Relaxed structures: R-3m Sr3P2O8(0001) on P42/mnm MgF2(101)

2 cells of Sr3P2O8(0001) on 2 of MgF2(101), with [1-210] along [10-1]; the film is strained by +2.5% and −1.3% in the plane and −0.1% along its normal. The learned potential PET-MAD placed the film on the substrate, for up to three pairs of terminations. DFT then relaxed up to 6 Å on each side of the interface, with the rest of the substrate held and the rest of the film rigid, and the same atoms of each slab alone.

The interface (64 F, 32 Mg, 48 O, 12 P and 18 Sr atoms), relaxed in r2SCAN+rVV10:
174
Lattice="0 5.495 0 -9.1727 0 0 0 0 53.76" pbc="T T F"
F -8.264 2.258 7.231
F -3.678 2.258 7.231
F -7.792 5.004 7.229
F -3.205 5.004 7.229
Mg -9.043 0.723 8.019
Mg -4.457 0.723 8.019
Mg -7.01 3.471 8.018
Mg -2.424 3.471 8.018
F -5.986 1.837 8.684
F -1.399 1.837 8.684
F -5.483 4.585 8.686
F -0.896 4.585 8.686
F -8.271 0.598 9.808
F -3.684 0.598 9.808
F -7.782 3.345 9.808
F -3.196 3.345 9.808
Mg -6.859 1.75 10.518
Mg -2.273 1.75 10.518
Mg -4.607 4.497 10.519
Mg -0.021 4.497 10.519
F -5.982 0.156 11.284
F -1.395 0.156 11.284
F -5.484 2.903 11.283
F -0.897 2.903 11.283
F -7.784 1.682 12.294
F -3.198 1.682 12.294
F -8.268 4.429 12.294
F -3.682 4.429 12.294
Mg -6.88 0.093 13.058
Mg -2.293 0.093 13.058
Mg -4.586 2.84 13.058
Mg 0 2.84 13.058
F -5.491 1.252 13.823
F -0.905 1.252 13.823
F -5.975 3.999 13.823
F -1.388 3.999 13.823
F -7.784 0.015 14.82
F -3.198 0.015 14.82
F -8.268 2.762 14.82
F -3.682 2.762 14.82
Mg -4.586 1.173 15.585
Mg 0 1.173 15.585
Mg -6.88 3.921 15.585
Mg -2.293 3.921 15.585
F -5.975 2.332 16.349
F -1.388 2.332 16.349
F -5.491 5.08 16.349
F -0.905 5.08 16.349
F -8.268 1.095 17.346
F -3.682 1.095 17.346
F -7.784 3.842 17.346
F -3.198 3.842 17.346
Mg -6.88 2.254 18.111
Mg -2.293 2.254 18.111
Mg -4.586 5.001 18.111
Mg 0 5.001 18.111
F -5.975 0.665 18.875
F -1.388 0.665 18.875
F -5.491 3.413 18.875
F -0.905 3.413 18.875
F -7.784 2.175 19.872
F -3.198 2.175 19.872
F -8.268 4.923 19.872
F -3.682 4.923 19.872
Mg -6.88 0.587 20.637
Mg -2.293 0.587 20.637
Mg -4.586 3.334 20.637
Mg 0 3.334 20.637
F -5.493 1.748 21.396
F -0.877 1.724 21.418
F -6.002 4.473 21.418
F -1.391 4.493 21.395
F -7.769 0.516 22.439
F -3.19 0.539 22.41
F -8.283 3.264 22.438
F -3.697 3.284 22.412
Mg -2.278 4.443 23.148
Mg -9.131 1.658 23.231
Mg -4.614 1.696 23.153
Mg -6.92 4.403 23.231
F -5.489 0.072 23.86
F -1.394 2.823 23.856
F -0.876 0.065 23.968
F -6.013 2.812 23.98
F -3.699 1.595 24.924
F -3.187 4.344 24.923
F -8.279 1.588 25.112
F -7.786 4.339 25.104
Mg -2.268 2.715 25.574
Mg -4.618 5.466 25.583
Mg -0.118 5.443 25.83
Mg -6.784 2.716 25.853
F -5.885 1.124 26.433
F -1.433 1.231 26.425
F -1.014 3.865 26.435
F -5.446 3.984 26.437
Sr -1.135 2.493 28.631
Sr -5.759 5.276 28.631
O -7.927 3.738 28.73
O -3.401 0.98 28.869
O -7.974 1.242 28.903
O -3.341 3.966 28.906
O -5.803 2.484 29.135
O -1.204 5.276 29.114
P -7.292 2.519 29.466
P -2.691 5.245 29.49
Sr -4.09 2.479 30.913
O -1.38 2.544 30.942
Sr -8.713 5.198 30.93
O -5.984 5.304 30.939
O -7.549 2.635 30.981
O -2.877 5.275 31.024
P -1.23 2.509 32.465
P -5.823 5.265 32.461
O -5.073 1.037 32.933
O -0.472 1.234 32.901
O -0.483 3.777 32.943
O -5.072 3.986 32.896
O -2.656 2.496 33.055
O -7.249 5.257 33.055
Sr -7.32 2.506 33.475
Sr -2.734 5.254 33.475
Sr -4.25 2.51 35.03
Sr -8.836 5.257 35.03
O -8.915 2.497 35.545
O -4.329 5.245 35.545
O -6.511 1.029 35.583
O -1.916 1.242 35.578
O -1.925 3.776 35.583
O -6.502 3.99 35.578
P -1.187 2.509 36.091
P -5.774 5.257 36.091
Sr -7.315 2.509 37.54
O -4.291 2.502 37.46
O -8.877 5.249 37.46
Sr -2.729 5.257 37.54
O -1.156 2.51 37.621
O -5.742 5.257 37.621
P -4.265 2.506 38.989
P -8.851 5.253 38.989
O -8.121 1.025 39.501
O -3.53 1.239 39.501
O -5.71 2.52 39.531
O -3.535 3.772 39.501
O -8.116 3.987 39.501
O -1.124 5.267 39.531
Sr -1.205 2.506 40.051
Sr -5.791 5.254 40.051
Sr -7.307 2.51 41.606
Sr -2.721 5.257 41.606
O -0.381 1.029 42.132
O -4.969 1.242 42.124
O -2.782 2.507 42.121
O -4.967 3.776 42.132
O -0.382 3.99 42.124
O -7.369 5.254 42.121
P -4.236 2.508 42.631
P -8.822 5.255 42.631
O -7.413 2.497 44.025
O -2.827 5.244 44.025
O -4.237 2.501 44.164
Sr -1.129 2.515 44.161
O -8.823 5.249 44.164
Sr -5.715 5.262 44.161
P -7.314 2.507 45.564
P -2.727 5.255 45.564
O -1.972 1.016 46.052
O -6.565 1.251 46.065
O -6.558 3.764 46.052
O -1.979 3.998 46.065
O -8.728 2.515 46.175
O -4.142 5.263 46.175
Sr -4.222 2.509 46.462
Sr -8.808 5.257 46.462

The strained slab of R-3m Sr3P2O8(0001) alone (48 O, 12 P and 18 Sr atoms), relaxed in r2SCAN+rVV10:
78
Lattice="0 5.495 0 -9.1727 0 0 0 0 32" pbc="T T F"
Sr -1.249 2.511 7.079
Sr -5.835 5.26 7.079
O -5.913 2.527 7.359
O -1.327 5.275 7.359
O -3.501 1.02 7.476
O -8.07 1.254 7.475
O -8.088 3.766 7.472
O -3.484 4.003 7.472
P -7.328 2.516 7.97
P -2.741 5.263 7.97
Sr -4.336 2.517 9.384
O -1.234 2.517 9.372
Sr -8.922 5.259 9.384
O -5.821 5.264 9.372
O -7.231 2.519 9.508
O -2.645 5.261 9.508
P -1.233 2.515 10.907
P -5.819 5.263 10.907
O -5.088 1.036 11.409
O -0.501 1.246 11.406
O -2.687 2.514 11.416
O -0.501 3.782 11.411
O -5.087 3.995 11.407
O -7.274 5.263 11.416
Sr -7.336 2.515 11.935
Sr -2.75 5.263 11.935
Sr -4.266 2.518 13.49
Sr -8.852 5.266 13.49
O -6.527 1.037 14.044
O -1.932 1.251 14.039
O -8.931 2.506 14.006
O -1.941 3.785 14.044
O -6.518 3.998 14.039
O -4.345 5.253 14.006
P -1.203 2.518 14.552
P -5.79 5.265 14.552
O -4.307 2.51 15.92
O -8.893 5.258 15.92
Sr -7.331 2.518 16
Sr -2.745 5.265 16
O -1.172 2.518 16.081
O -5.759 5.266 16.081
P -4.281 2.515 17.449
P -8.867 5.262 17.449
O -8.137 1.033 17.962
O -3.546 1.248 17.961
O -5.727 2.529 17.991
O -3.551 3.781 17.962
O -8.132 3.995 17.961
O -1.14 5.276 17.991
Sr -1.221 2.515 18.512
Sr -5.807 5.263 18.512
Sr -7.323 2.518 20.067
Sr -2.737 5.266 20.067
O -0.397 1.037 20.592
O -4.985 1.251 20.585
O -2.798 2.515 20.581
O -4.983 3.785 20.592
O -0.398 3.998 20.585
O -7.385 5.263 20.581
P -4.252 2.516 21.091
P -8.838 5.264 21.091
O -7.429 2.505 22.485
O -2.843 5.253 22.485
O -4.253 2.51 22.625
Sr -1.145 2.523 22.621
O -8.839 5.257 22.625
Sr -5.732 5.271 22.621
P -7.33 2.516 24.025
P -2.744 5.263 24.025
O -1.988 1.025 24.512
O -6.582 1.26 24.525
O -6.574 3.772 24.512
O -1.995 4.007 24.525
O -8.744 2.524 24.635
O -4.158 5.271 24.635
Sr -4.238 2.518 24.922
Sr -8.824 5.266 24.922
